Relaxed structures: I4/mmm Y2BiO2(001) on Fd-3m LiZn(100)

5 cells of Y2BiO2(001) on 4 of LiZn(100), with [120] along [011]; the film is strained by −0.3% and −0.3% in the plane and +0.4% along its normal. The learned potential PET-MAD placed the film on the substrate, for up to three pairs of terminations. DFT then relaxed up to 6 Å on each side of the interface, with the rest of the substrate held and the rest of the film rigid, and the same atoms of each slab alone.

The interface (10 Bi, 32 Li, 20 O, 20 Y and 32 Zn atoms), relaxed in r2SCAN+rVV10:
114
Lattice="8.5933 0 0 0 8.5933 0 0 0 38.4" pbc="T T F"
Li 2.146 0.003 7.366
Li 6.443 0.003 7.366
Li 2.146 4.3 7.366
Li 6.443 4.3 7.366
Zn 4.291 2.149 7.806
Zn 8.587 2.149 7.806
Zn 4.291 6.446 7.806
Zn 8.587 6.446 7.806
Zn 4.295 0.001 9.107
Zn 8.592 0.001 9.107
Zn 4.295 4.298 9.107
Zn 8.592 4.298 9.107
Li 2.146 2.151 9.203
Li 6.443 2.151 9.203
Li 2.146 6.447 9.203
Li 6.443 6.447 9.203
Zn 2.148 0.002 10.624
Zn 6.445 0.002 10.624
Zn 2.148 4.298 10.624
Zn 6.445 4.298 10.624
Li 0 2.149 10.707
Li 4.296 2.149 10.707
Li 0 6.446 10.707
Li 4.296 6.446 10.707
Li 0.001 0 12.137
Li 4.298 0 12.137
Zn 2.147 2.148 12.143
Zn 6.444 2.148 12.143
Li 0.001 4.297 12.137
Li 4.298 4.297 12.137
Zn 2.147 6.445 12.143
Zn 6.444 6.445 12.143
Li 2.154 0.022 13.641
Li 6.454 0.001 13.64
Li 2.144 4.276 13.642
Li 6.437 4.298 13.639
Zn 0.001 2.144 13.656
Zn 4.295 2.153 13.656
Zn 4.313 6.447 13.673
Zn 8.577 6.443 13.672
Zn 0.01 0.048 15.141
Zn 4.312 0.071 15.146
Zn 4.288 4.248 15.14
Zn 8.579 4.227 15.147
Li 2.147 6.447 15.086
Li 2.149 2.149 15.178
Li 6.446 2.151 15.223
Li 6.446 6.446 15.152
Li 4.324 6.471 16.443
Zn 2.143 0.024 16.55
Zn 2.155 4.274 16.549
Li 8.566 6.416 16.451
Zn 6.458 0.029 16.711
Zn 6.435 4.272 16.715
Li 8.517 2.111 16.892
Li 4.378 2.188 16.89
Zn 2.152 6.446 17.742
Zn 6.438 6.45 17.915
Zn 2.152 2.149 18.027
Zn 6.447 2.147 18.553
Li 0.657 4.498 18.788
Li 4.117 4.845 18.777
Li 0.186 8.043 18.782
Li 3.661 8.393 18.779
Bi 0.338 1.886 20.026
Bi 3.967 2.412 20.027
Bi 6.841 4.832 20.064
Bi 6.061 8.059 20.073
Bi 2.156 6.446 20.377
Y 3.014 0.403 22.366
Y 6.455 2.148 22.354
Y 1.303 3.892 22.366
Y 4.715 5.596 22.381
Y 8.195 7.294 22.382
O 2.158 2.148 23.447
O 7.327 0.44 23.457
O 4.744 1.272 23.459
O 8.166 3.023 23.459
O 5.583 3.856 23.456
O 3.018 4.718 23.495
O 0.434 5.582 23.499
O 6.455 6.444 23.483
O 3.883 7.307 23.5
O 1.299 8.171 23.496
Y 0.441 1.306 24.572
Y 3.876 2.99 24.572
Y 7.3 4.721 24.583
Y 2.158 6.444 24.598
Y 5.61 8.167 24.583
Bi 3.018 0.429 26.788
Bi 6.455 2.148 26.788
Bi 1.299 3.866 26.788
Bi 4.737 5.585 26.788
Bi 8.174 7.304 26.788
Y 0.44 1.287 28.856
Y 3.877 3.006 28.856
Y 7.315 4.724 28.856
Y 2.159 6.443 28.856
Y 5.596 8.162 28.856
O 7.318 0.429 30.083
O 4.738 1.287 30.084
O 2.162 2.148 30.083
O 8.175 3.006 30.084
O 5.599 3.866 30.083
O 3.019 4.725 30.084
O 0.443 5.585 30.083
O 6.456 6.443 30.084
O 3.881 7.304 30.083
O 1.3 8.162 30.084
Y 3.019 0.428 31.062
Y 6.457 2.147 31.062
Y 1.301 3.866 31.062
Y 4.738 5.585 31.062
Y 8.175 7.303 31.062

The strained slab of I4/mmm Y2BiO2(001) alone (10 Bi, 20 O and 20 Y atoms), relaxed in r2SCAN+rVV10:
50
Lattice="8.5933 0 0 0 8.5933 0 0 0 25.6" pbc="T T F"
Bi 0.649 1.734 7.191
Bi 3.62 2.682 7.218
Bi 4.876 8.392 7.158
Bi 7.653 4.356 7.324
Bi 2.353 6.569 7.37
Y 8.263 7.266 9.63
Y 6.455 2.169 9.658
Y 4.69 5.591 9.654
Y 3.009 0.433 9.785
Y 1.316 3.865 9.758
O 7.341 0.414 10.699
O 6.476 6.444 10.691
O 4.763 1.294 10.843
O 8.158 3.002 10.848
O 5.585 3.87 10.771
O 3.046 4.73 10.848
O 0.454 5.598 10.843
O 2.153 2.152 10.899
O 3.898 7.289 10.86
O 1.284 8.148 10.853
Y 0.407 1.278 11.916
Y 3.905 3.01 11.932
Y 7.293 4.742 11.865
Y 2.174 6.441 11.943
Y 5.652 8.15 11.853
Bi 3.021 0.431 14.142
Bi 6.458 2.149 14.142
Bi 1.302 3.868 14.142
Bi 4.74 5.587 14.142
Bi 8.177 7.305 14.142
Y 0.443 1.289 16.21
Y 3.881 3.007 16.21
Y 7.318 4.726 16.21
Y 2.162 6.445 16.21
Y 5.599 8.163 16.21
O 7.321 0.431 17.437
O 4.741 1.289 17.438
O 2.165 2.149 17.437
O 8.178 3.008 17.438
O 5.602 3.868 17.437
O 3.022 4.726 17.438
O 0.446 5.587 17.437
O 6.459 6.445 17.438
O 3.884 7.305 17.437
O 1.304 8.164 17.438
Y 3.023 0.43 18.416
Y 6.46 2.149 18.416
Y 1.304 3.868 18.416
Y 4.741 5.586 18.416
Y 8.179 7.305 18.416

The interface (10 Bi, 32 Li, 20 O, 20 Y and 32 Zn atoms), relaxed in r2SCAN+rVV10:
114
Lattice="8.5933 0 0 0 8.5933 0 0 0 38.4" pbc="T T F"
Li 2.146 0.003 6.906
Li 6.443 0.003 6.906
Li 2.146 4.3 6.906
Li 6.443 4.3 6.906
Zn 4.291 2.149 7.346
Zn 8.587 2.149 7.346
Zn 4.291 6.446 7.346
Zn 8.587 6.446 7.346
Zn 4.295 0.001 8.646
Zn 8.592 0.001 8.646
Zn 4.295 4.298 8.646
Zn 8.592 4.298 8.646
Li 2.146 2.151 8.742
Li 6.443 2.151 8.742
Li 2.146 6.447 8.742
Li 6.443 6.447 8.742
Zn 2.148 0.002 10.164
Zn 6.445 0.002 10.164
Li 0 2.149 10.247
Li 4.296 2.149 10.247
Zn 2.148 4.298 10.164
Zn 6.445 4.298 10.164
Li 0 6.446 10.247
Li 4.296 6.446 10.247
Li 0.001 0 11.676
Li 4.298 0 11.676
Zn 2.147 2.148 11.682
Zn 6.444 2.148 11.682
Li 0.001 4.297 11.676
Li 4.298 4.297 11.676
Zn 2.147 6.445 11.682
Zn 6.444 6.445 11.682
Li 2.119 4.306 13.146
Li 2.178 8.589 13.147
Li 6.489 0.003 13.174
Zn 8.585 2.123 13.184
Zn 4.307 2.174 13.184
Li 6.401 4.292 13.171
Zn 8.589 6.412 13.174
Zn 4.296 6.478 13.176
Li 2.155 2.154 14.645
Zn 4.391 0.043 14.724
Li 6.445 2.149 14.708
Zn 8.497 4.259 14.722
Zn 4.245 4.415 14.732
Li 2.144 6.449 14.699
Li 6.442 6.44 14.69
Zn 0.051 8.47 14.73
Li 8.526 2.014 16.053
Li 4.377 2.285 16.077
Zn 2.001 4.343 16.132
Zn 2.292 8.56 16.133
Zn 6.327 4.349 16.33
Li 8.489 6.334 16.301
Li 4.388 6.556 16.288
Zn 6.558 8.534 16.32
Zn 2.151 2.157 17.345
Zn 2.143 6.455 17.643
Li 4.344 0.333 17.685
Zn 6.462 2.137 17.712
Li 8.548 3.95 17.678
Li 3.968 4.355 17.691
Li 0.315 8.556 17.684
Zn 6.428 6.441 17.991
Y 7.244 0.421 20.288
Y 2.144 2.132 20.293
Y 5.638 3.842 20.285
Y 0.421 5.632 20.294
Y 3.869 7.227 20.297
O 3.003 0.403 21.305
O 0.414 1.271 21.311
O 3.874 2.994 21.309
O 1.286 3.863 21.304
O 7.318 4.715 21.348
O 6.44 2.133 21.383
O 4.726 5.549 21.36
O 2.144 6.429 21.365
O 8.156 7.308 21.361
O 5.564 8.144 21.353
Y 4.704 1.274 22.488
Y 8.177 2.993 22.486
Y 3.003 4.693 22.488
Y 6.441 6.428 22.5
Y 1.286 8.165 22.488
Bi 7.3 0.414 24.683
Bi 2.144 2.132 24.683
Bi 5.581 3.851 24.683
Bi 0.425 5.57 24.683
Bi 3.863 7.288 24.683
Y 4.716 1.27 26.898
Y 8.154 2.989 26.898
Y 2.998 4.708 26.898
Y 6.435 6.426 26.898
Y 1.279 8.145 26.898
O 3.001 0.41 27.989
O 0.422 1.27 27.989
O 6.438 2.128 27.989
O 3.86 2.988 27.989
O 1.282 3.847 27.989
O 7.297 4.707 27.989
O 4.72 5.566 27.989
O 2.141 6.426 27.989
O 8.157 7.284 27.989
O 5.578 8.144 27.989
Y 7.297 0.409 29.115
Y 2.141 2.128 29.115
Y 5.578 3.846 29.115
Y 0.422 5.565 29.115
Y 3.86 7.284 29.115
Bi 4.722 1.279 31.579
Bi 8.159 2.998 31.579
Bi 3.003 4.717 31.579
Bi 6.441 6.435 31.579
Bi 1.285 8.154 31.579

The strained slab of I4/mmm Y2BiO2(001) alone (10 Bi, 20 O and 20 Y atoms), relaxed in r2SCAN+rVV10:
50
Lattice="8.5933 0 0 0 8.5933 0 0 0 25.6" pbc="T T F"
Y 7.301 0.415 7.191
Y 2.145 2.133 7.191
Y 5.583 3.852 7.191
Y 0.426 5.571 7.191
Y 3.863 7.29 7.191
O 3.004 0.415 8.184
O 0.426 1.274 8.184
O 6.442 2.134 8.184
O 3.864 2.993 8.183
O 1.286 3.852 8.183
O 7.301 4.712 8.183
O 4.723 5.571 8.182
O 2.145 6.43 8.184
O 8.16 7.29 8.183
O 5.582 8.149 8.182
Y 4.723 1.274 9.392
Y 8.16 2.993 9.393
Y 3.004 4.711 9.392
Y 6.441 6.43 9.392
Y 1.285 8.149 9.393
Bi 7.299 0.415 11.491
Bi 2.143 2.134 11.491
Bi 5.581 3.852 11.491
Bi 0.425 5.571 11.491
Bi 3.862 7.29 11.491
Y 4.716 1.272 13.705
Y 8.153 2.99 13.705
Y 2.997 4.709 13.705
Y 6.435 6.428 13.705
Y 1.279 8.146 13.705
O 3.001 0.411 14.796
O 0.422 1.271 14.797
O 6.438 2.13 14.796
O 3.859 2.99 14.797
O 1.282 3.848 14.796
O 7.296 4.708 14.797
O 4.719 5.567 14.796
O 2.141 6.427 14.797
O 8.156 7.286 14.796
O 5.578 8.146 14.797
Y 7.296 0.41 15.922
Y 2.14 2.129 15.922
Y 5.578 3.848 15.922
Y 0.422 5.566 15.922
Y 3.859 7.285 15.922
Bi 4.721 1.281 18.386
Bi 8.159 2.999 18.386
Bi 3.003 4.718 18.386
Bi 6.44 6.437 18.386
Bi 1.284 8.155 18.386
